Relaxed point defects in Ba2Al2Se5 (Pbca)

Each is one defect in a periodic cell, named by the atoms that it adds and removes. Nearby atoms may have rearranged, and its site needn't be the most stable one. Unless it was free, the lattice is the bulk crystal's, which may come from another functional.

One interstitial Ba atom (Al16Ba17Se40, charge +1, atomic moments summing to 0.4 μB), loosely relaxed in r2SCAN+rVV10:
73
Lattice="-11.9599 0 0 0 0 -12.8673 0 -13.3823 0" pbc="T T T"
Se -9.185 -9.179 -12.85
Ba -5.881 -4.009 -12.652
Se -3.186 -10.753 -12.558
Se -2.685 -4.051 -12.589
Ba -0.03 -10.771 -12.52
Al -2.571 -6.381 -12.423
Al -3.272 -13.086 -12.346
Se -9.519 -5.343 -11.76
Se -5.14 -0.856 -11.35
Se -8.945 -12.934 -11.347
Se -0.829 -7.576 -11.338
Se -4.656 -6.943 -11.238
Se -1.196 -0.375 -11.224
Ba -7.69 -7.346 -10.476
Al -6.721 -12.758 -10.375
Al -11.308 -6.03 -10.291
Se -6.138 -10.493 -10.12
Se -0.029 -3.85 -9.826
Ba -8.973 -2.576 -9.848
Ba -9.295 -10.346 -9.509
Ba -3.156 -9.275 -9.499
Ba -2.994 -2.619 -9.477
Se -5.968 -3.918 -9.319
Se -0.353 -10.566 -9.176
Al -0.909 -12.812 -8.995
Al -4.977 -5.987 -8.947
Se -10.371 -7.268 -8.381
Se -3.128 -12.885 -8.092
Se -2.805 -6.069 -8.065
Se -7.267 -0.241 -8.126
Se -11.155 -0.818 -7.99
Se -6.389 -7.517 -7.662
Al -8.485 -6.401 -7.023
Al -9.343 -13.114 -6.852
Ba -5.956 -10.814 -6.755
Se -8.733 -4.077 -6.806
Ba -11.919 -4.118 -6.663
Se -9.198 -10.791 -6.416
Se -3.18 -9.361 -6.149
Ba -11.953 -9.223 -6.114
Se -2.772 -2.699 -6.131
Ba -5.982 -2.54 -6.146
Al -3.365 -7.03 -5.904
Al -2.656 -0.367 -5.895
Se -0.796 -12.557 -4.953
Se -4.743 -13.075 -4.803
Se -8.95 -7.282 -4.847
Se -1.252 -6.421 -4.85
Se -5.115 -5.791 -4.81
Se -8.926 -0.685 -4.717
Al -6.727 -7.316 -3.885
Al -11.193 -0.632 -3.844
Se -6.02 -9.522 -3.681
Se -11.872 -2.835 -3.571
Ba -8.897 -4.083 -3.457
Ba -8.973 -10.704 -3.208
Ba -3.018 -10.833 -3.064
Ba -2.883 -4.086 -3.052
Se -5.852 -2.844 -2.895
Se -0.059 -9.591 -2.809
Al -0.863 -7.419 -2.686
Al -5.156 -0.645 -2.606
Se -11.255 -5.886 -1.813
Se -3.058 -7.318 -1.705
Se -7.255 -6.385 -1.656
Se -2.937 -0.621 -1.668
Se -10.748 -13.046 -1.648
Se -6.694 -12.482 -1.566
Al -9.449 -6.952 -0.722
Al -8.575 -0.295 -0.731
Se -8.62 -2.582 -0.473
Ba -5.894 -9.278 -0.445
Ba -11.79 -2.725 -0.254

One interstitial Al atom (Al17Ba16Se40, charge +3), loosely relaxed in r2SCAN+rVV10:
73
Lattice="-11.9599 0 0 0 0 -12.8673 0 -13.3823 0" pbc="T T T"
Se -3.061 -10.722 -12.576
Se -2.694 -4.181 -12.649
Ba -5.902 -3.928 -12.635
Ba -11.826 -10.788 -12.437
Al -3.275 -13.052 -12.312
Se -8.839 -8.863 -12.28
Se -8.97 -12.785 -11.304
Se -0.685 -7.615 -11.287
Se -5.212 -6.921 -11.286
Se -8.986 -5.56 -11.252
Se -5.134 -0.831 -11.323
Se -1.204 -0.3 -11.171
Al -7.481 -7.363 -10.749
Al -6.725 -12.74 -10.347
Al -11.221 -6.054 -10.19
Se -6.063 -10.514 -10.103
Se -11.922 -3.859 -10.076
Ba -9.005 -2.453 -9.851
Ba -3.122 -9.199 -9.559
Ba -2.961 -2.627 -9.508
Ba -9.19 -10.107 -9.344
Se -5.964 -3.748 -9.281
Se -0.283 -10.553 -9.147
Al -5.248 -5.923 -9.036
Al -0.904 -12.78 -8.935
Se -7.045 -7.501 -8.306
Se -10.729 -7.166 -8.151
Se -3.041 -6.125 -8.187
Se -3.128 -12.873 -8.064
Se -7.273 -0.246 -8.113
Se -11.204 -0.85 -7.949
Al -8.779 -6.338 -6.999
Al -9.353 -13.174 -6.861
Ba -5.911 -10.907 -6.754
Ba -0.023 -4.088 -6.804
Se -8.795 -4.027 -6.808
Se -9.185 -10.862 -6.387
Se -3.197 -9.386 -6.194
Se -2.808 -2.716 -6.172
Ba -6.004 -2.528 -6.148
Ba -0.014 -9.36 -6.044
Al -3.362 -7.068 -5.972
Al -2.66 -0.39 -5.886
Se -5.28 -5.906 -5.103
Se -0.788 -12.588 -4.942
Se -1.216 -6.437 -4.908
Se -9.027 -7.31 -4.833
Se -4.721 -13.088 -4.742
Se -8.935 -0.726 -4.706
Al -6.798 -7.358 -3.939
Al -11.209 -0.69 -3.855
Se -5.997 -9.528 -3.671
Se -11.934 -2.887 -3.622
Ba -8.946 -4.043 -3.46
Ba -8.869 -10.902 -3.281
Ba -2.992 -4.159 -3.164
Ba -2.886 -10.873 -3.057
Se -5.908 -2.873 -2.88
Al -0.765 -7.448 -2.773
Se -11.796 -9.563 -2.717
Al -5.164 -0.688 -2.571
Se -10.748 -13.038 -1.669
Se -2.9 -7.369 -1.715
Se -7.264 -6.348 -1.712
Se -2.95 -0.637 -1.622
Se -6.72 -12.577 -1.484
Se -11.342 -5.87 -1.451
Al -8.64 -0.352 -0.631
Ba -5.795 -9.376 -0.481
Al -9.288 -6.764 -0.493
Se -8.8 -2.659 -0.366
Ba -0.067 -2.455 -0.376
Al -1.63 -6.224 -0.053

One interstitial Al atom (Al17Ba16Se40, charge +2, atomic moments summing to 0.4 μB), relaxed in r2SCAN+rVV10:
73
Lattice="-11.9599 0 0 0 0 -12.8673 0 -13.3823 0" pbc="T T T"
Ba -0.053 -10.837 -12.558
Se -3.231 -10.709 -12.58
Se -2.632 -4.156 -12.623
Ba -5.867 -3.964 -12.601
Al -3.35 -13.041 -12.327
Se -9.002 -12.822 -11.253
Se -8.925 -5.88 -11.287
Se -5.179 -0.821 -11.311
Se -0.673 -7.621 -11.233
Se -4.994 -6.862 -11.176
Se -1.262 -0.304 -11.208
Al -7.179 -7.451 -10.458
Al -6.774 -12.739 -10.296
Al -11.141 -6.087 -10.179
Se -11.851 -3.889 -10.084
Se -6.111 -10.501 -10.035
Ba -8.952 -2.523 -9.836
Ba -9.257 -9.811 -9.724
Ba -3.137 -9.206 -9.544
Ba -2.911 -2.6 -9.502
Se -0.29 -10.558 -9.229
Se -5.904 -3.715 -9.24
Al -0.9 -12.776 -8.978
Al -5.114 -5.855 -8.941
Se -3.117 -12.855 -8.071
Se -10.655 -7.119 -8.089
Se -2.914 -6.075 -8.11
Se -7.26 -0.29 -8.091
Se -6.802 -7.409 -8.018
Se -11.211 -0.851 -7.989
Al -9.365 -13.104 -6.946
Al -8.702 -6.315 -6.916
Ba -11.958 -4.079 -6.792
Se -8.773 -4.001 -6.75
Ba -5.993 -10.879 -6.745
Se -9.22 -10.775 -6.633
Se -3.256 -9.352 -6.196
Se -2.79 -2.703 -6.156
Ba -0.066 -9.371 -6.126
Ba -5.989 -2.525 -6.107
Al -3.344 -7.033 -5.925
Al -2.67 -0.374 -5.891
Se -5.214 -5.865 -4.967
Se -0.818 -12.587 -4.921
Se -1.204 -6.417 -4.884
Se -4.752 -13.089 -4.765
Se -8.995 -7.284 -4.757
Se -8.954 -0.64 -4.771
Al -11.196 -0.676 -3.873
Al -6.761 -7.335 -3.848
Se -6.032 -9.53 -3.629
Se -11.9 -2.883 -3.618
Ba -8.966 -10.82 -3.36
Ba -8.926 -4.054 -3.391
Ba -3.021 -10.839 -3.067
Ba -2.953 -4.12 -3.12
Se -0.023 -9.621 -2.866
Al -0.797 -7.456 -2.765
Se -5.895 -2.869 -2.847
Al -5.191 -0.666 -2.573
Se -10.729 -13.059 -1.681
Se -2.903 -7.335 -1.659
Se -7.242 -6.356 -1.635
Se -2.973 -0.618 -1.629
Se -6.763 -12.554 -1.533
Se -11.33 -5.91 -1.449
Al -9.312 -7.045 -0.564
Al -8.629 -0.338 -0.596
Ba -5.996 -9.336 -0.382
Ba -0.01 -2.454 -0.364
Se -8.758 -2.662 -0.317
Se -9.218 -9.337 -0.23
Al -1.565 -6.215 -0.031

Se in place of one Ba atom (Al16Ba15Se41, charge +2), loosely relaxed in r2SCAN+rVV10:
72
Lattice="-11.9599 0 0 0 0 -12.8673 0 -13.3823 0" pbc="T T T"
Se -3.157 -10.689 -12.556
Ba -6.009 -4.204 -12.577
Se -2.796 -4.007 -12.577
Ba -11.924 -10.798 -12.489
Al -3.217 -12.998 -12.387
Al -2.663 -6.344 -12.333
Se -5.51 -0.579 -11.906
Se -0.855 -7.599 -11.39
Se -9.006 -6.505 -11.391
Se -9.14 -12.721 -11.196
Se -4.728 -6.939 -11.156
Se -1.286 -0.354 -11.17
Al -11.19 -6.179 -10.352
Al -6.917 -12.62 -10.292
Se -6.053 -10.493 -10.097
Se -11.811 -3.944 -10.133
Ba -8.966 -2.57 -9.801
Ba -9.052 -9.399 -9.689
Ba -3.027 -9.233 -9.387
Ba -2.817 -2.731 -9.434
Se -5.874 -3.716 -9.338
Se -0.133 -10.541 -9.189
Al -5.228 -5.952 -8.985
Al -0.824 -12.739 -8.94
Se -7.167 -0.327 -8.17
Se -3.081 -12.865 -8.088
Se -10.767 -7.05 -8.117
Se -6.799 -7.484 -8.015
Se -3.015 -6.069 -8.035
Se -11.18 -0.864 -7.963
Al -8.669 -6.339 -7.051
Al -9.298 -13.071 -6.987
Ba -6.015 -10.859 -6.784
Ba -11.945 -4.16 -6.763
Se -8.751 -4.008 -6.816
Se -9.144 -10.765 -6.739
Se -2.779 -2.676 -6.101
Ba -5.988 -2.573 -6.111
Se -3.274 -9.372 -6.013
Ba -11.833 -9.345 -5.909
Al -3.368 -7.036 -5.855
Al -2.63 -0.343 -5.875
Se -0.789 -12.521 -4.921
Se -9.121 -7.224 -4.866
Se -5.247 -5.929 -4.852
Se -1.272 -6.41 -4.78
Se -8.837 -0.638 -4.829
Se -4.755 -13.051 -4.738
Al -6.96 -7.323 -3.942
Al -11.07 -0.571 -3.942
Se -11.877 -2.743 -3.631
Se -6.33 -9.649 -3.537
Ba -8.961 -4.017 -3.471
Ba -2.928 -4.124 -3.065
Ba -2.954 -10.803 -3.023
Se -5.893 -2.85 -2.783
Se -0.069 -9.526 -2.673
Se -8.399 -10.669 -2.632
Al -0.879 -7.375 -2.57
Al -5.051 -0.716 -2.602
Se -10.575 -12.88 -1.772
Se -7.278 -6.36 -1.751
Se -3.124 -7.254 -1.652
Se -2.85 -0.592 -1.668
Se -11.253 -5.808 -1.624
Se -6.515 -12.668 -0.994
Al -9.397 -7.012 -0.818
Se -9.011 -9.443 -0.602
Al -8.766 -0.334 -0.482
Ba -0.023 -2.553 -0.377
Ba -5.827 -9.08 -0.261
Se -8.776 -2.651 -0.27

Se in place of one Ba atom (Al16Ba15Se41, charge +4), loosely relaxed in r2SCAN+rVV10:
72
Lattice="-11.9599 0 0 0 0 -12.8673 0 -13.3823 0" pbc="T T T"
Ba -5.958 -4.209 -12.59
Ba -11.845 -10.827 -12.521
Se -3.08 -10.671 -12.466
Se -2.746 -4.059 -12.549
Al -3.193 -12.979 -12.368
Al -2.636 -6.399 -12.287
Se -5.49 -0.569 -11.89
Se -9.003 -6.259 -11.412
Se -0.801 -7.696 -11.342
Se -9.131 -12.7 -11.205
Se -1.221 -0.328 -11.181
Se -4.704 -6.992 -11.107
Al -6.925 -12.614 -10.297
Al -11.201 -6.178 -10.333
Se -11.855 -3.976 -10.106
Se -5.995 -10.518 -10.015
Ba -8.836 -9.12 -9.992
Ba -8.943 -2.719 -9.871
Ba -2.824 -2.75 -9.446
Ba -2.99 -9.245 -9.314
Se -5.865 -3.74 -9.324
Al -5.201 -5.963 -8.965
Al -0.823 -12.948 -8.905
Se -11.711 -10.744 -8.936
Se -7.201 -0.332 -8.177
Se -3.054 -12.804 -8.119
Se -10.725 -7.134 -8.137
Se -6.795 -7.481 -7.981
Se -2.999 -6.095 -7.996
Se -11.266 -1.143 -7.987
Se -9.837 -10.987 -7.456
Al -9.395 -13.359 -7.163
Al -8.678 -6.338 -7.025
Se -8.782 -4.004 -6.786
Ba -6.268 -10.78 -6.683
Ba -0.029 -4.266 -6.741
Ba -5.971 -2.587 -6.104
Se -2.765 -2.625 -6.11
Se -3.378 -9.398 -5.999
Al -2.649 -0.296 -5.875
Al -3.429 -7.048 -5.825
Ba -11.916 -9.215 -5.738
Se -0.796 -12.446 -4.978
Se -9.104 -7.317 -4.877
Se -8.832 -0.249 -4.903
Se -4.772 -13 -4.759
Se -5.273 -5.897 -4.836
Se -1.339 -6.425 -4.721
Al -11.074 -0.466 -3.976
Al -6.947 -7.317 -3.921
Se -11.809 -2.662 -3.69
Se -6.327 -9.641 -3.506
Ba -8.951 -4.018 -3.458
Ba -2.912 -4.077 -3.051
Ba -2.956 -10.806 -2.983
Se -5.888 -2.821 -2.798
Se -8.408 -10.612 -2.563
Se -0.075 -9.513 -2.604
Al -5.019 -0.701 -2.622
Al -0.914 -7.367 -2.502
Se -10.53 -12.846 -1.79
Se -7.268 -6.345 -1.748
Se -2.824 -0.577 -1.652
Se -3.15 -7.262 -1.609
Se -11.282 -5.779 -1.62
Se -6.453 -12.682 -0.959
Al -9.395 -6.928 -0.804
Se -9.012 -9.356 -0.567
Al -8.735 -0.324 -0.488
Ba -11.957 -2.57 -0.4
Ba -5.768 -9.105 -0.273
Se -8.745 -2.635 -0.301

Se in place of one Ba atom (Al16Ba15Se41, charge -2), relaxed in r2SCAN+rVV10:
72
Lattice="-11.9599 0 0 0 0 -12.8673 0 -13.3823 0" pbc="T T T"
Se -3.201 -10.741 -12.571
Se -2.798 -4.036 -12.568
Ba -11.912 -10.845 -12.525
Ba -6.006 -4.12 -12.537
Al -3.311 -13.071 -12.328
Al -2.703 -6.37 -12.312
Se -8.945 -12.775 -11.297
Se -0.847 -7.516 -11.326
Se -5.144 -0.861 -11.322
Se -4.804 -7.042 -11.229
Se -8.997 -5.931 -11.163
Se -1.216 -0.32 -11.204
Al -6.747 -12.749 -10.319
Al -11.242 -6.017 -10.285
Se -6.031 -10.547 -10.068
Se -11.953 -3.816 -10.047
Ba -8.973 -2.57 -9.915
Ba -8.989 -9.26 -9.727
Ba -2.969 -2.585 -9.484
Ba -3.022 -9.272 -9.443
Se -5.909 -3.841 -9.27
Se -0.089 -10.517 -9.221
Al -0.758 -12.728 -9.003
Al -5.231 -6.056 -9.032
Se -2.992 -12.814 -8.078
Se -10.8 -7 -8.104
Se -7.182 -0.408 -8.149
Se -6.806 -7.511 -7.967
Se -3.039 -6.128 -8.033
Se -11.157 -0.869 -8.005
Al -8.667 -6.268 -7.09
Al -9.276 -13.118 -6.998
Se -8.784 -3.941 -6.892
Ba -5.983 -10.966 -6.799
Se -9.126 -10.81 -6.846
Ba -0.006 -4.161 -6.753
Se -2.771 -2.701 -6.167
Se -3.167 -9.387 -6.08
Ba -5.982 -2.652 -6.082
Ba -11.74 -9.348 -5.887
Al -2.599 -0.37 -5.893
Al -3.438 -7.051 -5.825
Se -0.744 -12.572 -4.936
Se -9.165 -7.077 -4.929
Se -4.679 -13.154 -4.771
Se -1.288 -6.431 -4.766
Se -5.315 -5.949 -4.806
Se -8.879 -0.712 -4.847
Se -5.795 -9.552 -3.917
Al -11.067 -0.621 -3.875
Al -7.102 -7.522 -3.772
Se -11.895 -2.818 -3.66
Ba -8.939 -4.064 -3.453
Ba -2.956 -4.17 -3.06
Ba -2.908 -10.916 -3.005
Se -7.996 -9.73 -2.946
Se -5.869 -2.921 -2.811
Se -0.039 -9.531 -2.693
Al -5.142 -0.729 -2.553
Al -0.825 -7.37 -2.529
Se -10.693 -13.051 -1.699
Se -6.645 -12.603 -1.569
Se -3.069 -7.281 -1.629
Se -7.294 -6.34 -1.636
Se -2.904 -0.669 -1.627
Se -11.214 -5.804 -1.544
Al -8.587 -0.275 -0.663
Al -9.37 -6.926 -0.462
Ba -6.097 -9.375 -0.441
Se -8.744 -2.621 -0.376
Ba -11.957 -2.549 -0.393
Se -9.31 -9.2 -0.013

Se in place of one Ba atom (Al16Ba15Se41, charge -4), loosely relaxed in r2SCAN+rVV10:
72
Lattice="-11.9599 0 0 0 0 -12.8673 0 -13.3823 0" pbc="T T T"
Ba -11.949 -10.8 -12.564
Se -3.21 -10.707 -12.603
Ba -5.975 -4.133 -12.523
Se -2.772 -3.97 -12.49
Al -3.374 -13.037 -12.304
Al -2.674 -6.308 -12.309
Se -0.819 -7.429 -11.302
Se -4.775 -7.016 -11.252
Se -9.028 -5.949 -11.251
Se -5.191 -0.822 -11.263
Se -8.919 -12.717 -11.15
Se -1.281 -0.294 -11.183
Al -11.207 -5.981 -10.165
Al -6.729 -12.694 -10.13
Se -5.973 -10.501 -10.071
Ba -8.957 -9.113 -10.076
Se -11.866 -3.766 -9.855
Ba -8.902 -2.441 -9.728
Ba -3.031 -9.23 -9.44
Ba -2.945 -2.555 -9.417
Se -0.147 -10.455 -9.324
Se -5.874 -3.832 -9.282
Al -0.819 -12.65 -8.999
Al -5.189 -6.043 -9.028
Se -3.056 -12.775 -8.06
Se -10.783 -7.082 -8.061
Se -2.976 -6.066 -8.109
Se -6.714 -7.601 -8.047
Se -7.142 -0.293 -7.954
Se -11.133 -0.617 -7.939
Se -9.021 -10.657 -7.54
Al -8.628 -6.551 -7.047
Se -8.609 -4.259 -6.936
Al -9.319 -12.833 -6.611
Ba -6.065 -10.734 -6.643
Ba -11.681 -3.623 -6.483
Se -3.048 -9.333 -6.146
Se -2.818 -2.691 -6.132
Ba -6.038 -2.647 -6.052
Ba -11.557 -9.598 -5.904
Al -3.226 -7.008 -5.897
Al -2.759 -0.344 -5.85
Se -9.198 -1.533 -5.173
Se -5.12 -5.879 -4.891
Se -4.866 -13.132 -4.756
Se -0.96 -12.635 -4.821
Se -8.935 -7.324 -4.81
Se -1.15 -6.292 -4.819
Se -9.585 -11.773 -4.461
Al -6.727 -7.382 -3.863
Al -10.894 -0.358 -3.805
Se -6.01 -9.55 -3.601
Ba -8.991 -4.162 -3.355
Se -11.924 -2.641 -3.379
Ba -3.041 -10.817 -3.09
Ba -2.88 -4.027 -3.029
Se -5.899 -2.913 -2.766
Se -0.179 -9.486 -2.705
Al -0.851 -7.3 -2.609
Al -5.26 -0.671 -2.518
Se -6.823 -12.546 -1.599
Se -3.07 -7.144 -1.647
Se -7.221 -6.385 -1.645
Se -3.023 -0.609 -1.611
Se -11.209 -5.814 -1.536
Se -10.775 -13.183 -1.412
Al -9.356 -6.985 -0.555
Al -8.617 -0.259 -0.484
Ba -6.076 -9.374 -0.428
Se -9.249 -9.291 -0.396
Ba -11.88 -2.603 -0.202
Se -8.683 -2.615 -0.198

Se in place of one Ba atom (Al16Ba15Se41, charge +3, atomic moments summing to 0.6 μB), loosely relaxed in r2SCAN+rVV10:
72
Lattice="-11.9599 0 0 0 0 -12.8673 0 -13.3823 0" pbc="T T T"
Ba -5.98 -4.212 -12.572
Se -2.767 -4.041 -12.557
Ba -11.88 -10.824 -12.491
Se -3.109 -10.682 -12.51
Al -3.202 -12.993 -12.386
Al -2.641 -6.379 -12.302
Se -5.499 -0.575 -11.899
Se -0.811 -7.65 -11.365
Se -8.991 -6.314 -11.404
Se -9.134 -12.707 -11.194
Se -1.257 -0.347 -11.18
Se -4.701 -6.98 -11.119
Al -6.918 -12.616 -10.288
Al -11.191 -6.166 -10.34
Se -11.84 -3.955 -10.115
Se -6.014 -10.505 -10.049
Ba -8.924 -9.209 -9.924
Ba -8.952 -2.658 -9.836
Ba -2.821 -2.732 -9.429
Ba -2.982 -9.269 -9.338
Se -5.864 -3.743 -9.319
Se -11.894 -10.629 -9.055
Al -5.199 -5.97 -8.967
Al -0.814 -12.825 -8.929
Se -7.179 -0.344 -8.176
Se -3.068 -12.827 -8.112
Se -10.742 -7.092 -8.13
Se -6.804 -7.485 -8.004
Se -2.993 -6.098 -8.006
Se -11.233 -1.015 -7.983
Se -9.524 -10.875 -7.197
Al -9.357 -13.228 -7.095
Al -8.676 -6.34 -7.034
Ba -0.018 -4.217 -6.751
Se -8.773 -4.008 -6.792
Ba -6.225 -10.794 -6.721
Ba -5.979 -2.582 -6.102
Se -2.775 -2.645 -6.099
Se -3.361 -9.399 -5.998
Al -2.647 -0.31 -5.885
Ba -11.897 -9.273 -5.809
Al -3.406 -7.055 -5.835
Se -0.796 -12.484 -4.951
Se -9.11 -7.285 -4.87
Se -8.825 -0.443 -4.86
Se -4.773 -13.014 -4.758
Se -5.262 -5.91 -4.846
Se -1.313 -6.428 -4.747
Al -11.072 -0.516 -3.96
Al -6.95 -7.319 -3.931
Se -11.84 -2.704 -3.665
Se -6.327 -9.648 -3.514
Ba -8.954 -4.011 -3.463
Ba -2.92 -4.101 -3.055
Ba -2.951 -10.815 -2.997
Se -5.892 -2.833 -2.786
Se -8.402 -10.633 -2.585
Se -0.065 -9.525 -2.628
Al -5.037 -0.704 -2.623
Al -0.892 -7.377 -2.532
Se -10.562 -12.874 -1.773
Se -7.267 -6.35 -1.751
Se -2.838 -0.593 -1.669
Se -3.131 -7.259 -1.626
Se -11.265 -5.791 -1.627
Se -6.485 -12.68 -0.972
Al -9.389 -6.952 -0.802
Se -9.013 -9.386 -0.581
Al -8.754 -0.33 -0.478
Ba -0.007 -2.565 -0.389
Ba -5.783 -9.094 -0.266
Se -8.756 -2.644 -0.283

Se in place of one Ba atom (Al16Ba15Se41, charge -1, atomic moments summing to 0.6 μB), loosely relaxed in r2SCAN+rVV10:
72
Lattice="-11.9599 0 0 0 0 -12.8673 0 -13.3823 0" pbc="T T T"
Se -2.766 -4.058 -12.586
Ba -11.924 -10.877 -12.519
Se -3.185 -10.744 -12.548
Ba -5.973 -4.118 -12.547
Al -3.315 -13.08 -12.325
Al -2.673 -6.391 -12.33
Se -8.937 -12.761 -11.303
Se -0.819 -7.556 -11.348
Se -5.141 -0.871 -11.305
Se -4.77 -7.047 -11.229
Se -8.978 -6.045 -11.201
Se -1.219 -0.328 -11.201
Al -6.739 -12.748 -10.321
Al -11.225 -6.05 -10.295
Se -6.03 -10.543 -10.051
Se -11.917 -3.841 -10.07
Ba -8.959 -2.565 -9.894
Ba -9.004 -9.326 -9.739
Ba -2.951 -2.606 -9.488
Ba -3.013 -9.301 -9.43
Se -5.9 -3.858 -9.266
Se -0.078 -10.533 -9.216
Al -0.765 -12.741 -8.998
Al -5.217 -6.07 -9.027
Se -3 -12.81 -8.081
Se -10.772 -7.026 -8.107
Se -3.01 -6.152 -8.052
Se -7.198 -0.37 -8.145
Se -6.797 -7.541 -7.981
Se -11.151 -0.861 -7.991
Al -8.647 -6.285 -7.089
Al -9.286 -13.09 -6.98
Se -8.768 -3.957 -6.88
Ba -6.012 -10.94 -6.781
Se -9.139 -10.774 -6.786
Ba -11.953 -4.15 -6.77
Se -2.777 -2.681 -6.16
Ba -5.996 -2.589 -6.099
Se -3.242 -9.399 -6.027
Ba -11.799 -9.358 -5.913
Al -2.604 -0.348 -5.89
Al -3.371 -7.06 -5.846
Se -0.762 -12.552 -4.916
Se -9.103 -7.105 -4.914
Se -5.23 -5.9 -4.863
Se -4.688 -13.114 -4.765
Se -1.25 -6.428 -4.772
Se -8.86 -0.674 -4.837
Al -6.968 -7.323 -3.893
Al -11.057 -0.591 -3.884
Se -6.233 -9.577 -3.718
Se -11.879 -2.792 -3.671
Ba -8.937 -4.026 -3.459
Ba -2.917 -4.131 -3.062
Ba -2.965 -10.871 -3.003
Se -8.462 -9.851 -2.793
Se -5.854 -2.902 -2.83
Se -0.055 -9.561 -2.697
Al -5.127 -0.708 -2.553
Al -0.816 -7.386 -2.546
Se -10.676 -13.034 -1.702
Se -3.07 -7.305 -1.654
Se -7.259 -6.385 -1.67
Se -11.205 -5.809 -1.577
Se -2.887 -0.642 -1.632
Se -6.612 -12.586 -1.529
Al -8.574 -0.263 -0.673
Al -9.359 -6.914 -0.535
Se -8.728 -2.611 -0.362
Ba -11.949 -2.527 -0.401
Ba -6.017 -9.364 -0.347
Se -9.243 -9.24 -0.153

Se in place of one Ba atom (Al16Ba15Se41, charge -3, atomic moments summing to 0.6 μB), loosely relaxed in r2SCAN+rVV10:
72
Lattice="-11.9599 0 0 0 0 -12.8673 0 -13.3823 0" pbc="T T T"
Ba -11.94 -10.822 -12.552
Se -3.215 -10.696 -12.568
Ba -5.977 -4.101 -12.512
Se -2.772 -3.981 -12.507
Al -3.367 -13.024 -12.298
Al -2.671 -6.318 -12.292
Se -0.822 -7.447 -11.274
Se -5.192 -0.797 -11.25
Se -8.949 -12.722 -11.203
Se -4.779 -6.999 -11.227
Se -9.037 -5.922 -11.232
Se -1.265 -0.287 -11.189
Al -6.763 -12.669 -10.182
Al -11.231 -5.959 -10.181
Se -6.036 -10.476 -10.02
Ba -8.988 -9.045 -10.05
Se -11.89 -3.742 -9.91
Ba -8.915 -2.467 -9.779
Ba -3.057 -9.253 -9.427
Ba -2.95 -2.537 -9.428
Se -0.149 -10.453 -9.308
Se -5.88 -3.81 -9.257
Al -0.8 -12.655 -9.002
Al -5.188 -6.022 -9.009
Se -3.025 -12.774 -8.051
Se -2.976 -6.076 -8.074
Se -6.744 -7.549 -8.02
Se -10.799 -7.001 -8.027
Se -7.185 -0.271 -7.985
Se -11.131 -0.673 -7.945
Se -9.112 -10.566 -7.474
Al -8.629 -6.47 -7.008
Se -8.641 -4.154 -6.874
Al -9.289 -12.857 -6.84
Ba -6.137 -10.721 -6.572
Ba -11.792 -3.874 -6.584
Se -3.091 -9.369 -6.129
Se -2.777 -2.679 -6.127
Ba -5.988 -2.615 -6.048
Ba -11.63 -9.534 -5.886
Al -3.262 -7.042 -5.877
Al -2.692 -0.337 -5.856
Se -9.104 -1.493 -5.102
Se -5.136 -5.882 -4.878
Se -4.794 -13.113 -4.758
Se -0.886 -12.6 -4.828
Se -8.948 -7.299 -4.796
Se -1.17 -6.372 -4.79
Se -9.291 -11.989 -4.61
Al -6.738 -7.371 -3.826
Al -10.973 -0.487 -3.848
Se -6.027 -9.54 -3.56
Se -11.929 -2.719 -3.467
Ba -8.976 -4.18 -3.328
Ba -3.043 -10.799 -3.051
Ba -2.897 -4.083 -3.027
Se -5.88 -2.905 -2.77
Se -0.128 -9.527 -2.7
Al -0.829 -7.343 -2.565
Al -5.222 -0.672 -2.527
Se -6.776 -12.546 -1.589
Se -3.054 -7.194 -1.622
Se -7.215 -6.375 -1.612
Se -2.992 -0.602 -1.601
Se -10.735 -13.135 -1.539
Se -11.221 -5.816 -1.517
Al -9.358 -6.965 -0.535
Al -8.605 -0.264 -0.542
Ba -6.084 -9.363 -0.386
Se -9.259 -9.27 -0.361
Ba -11.914 -2.553 -0.267
Se -8.712 -2.615 -0.248
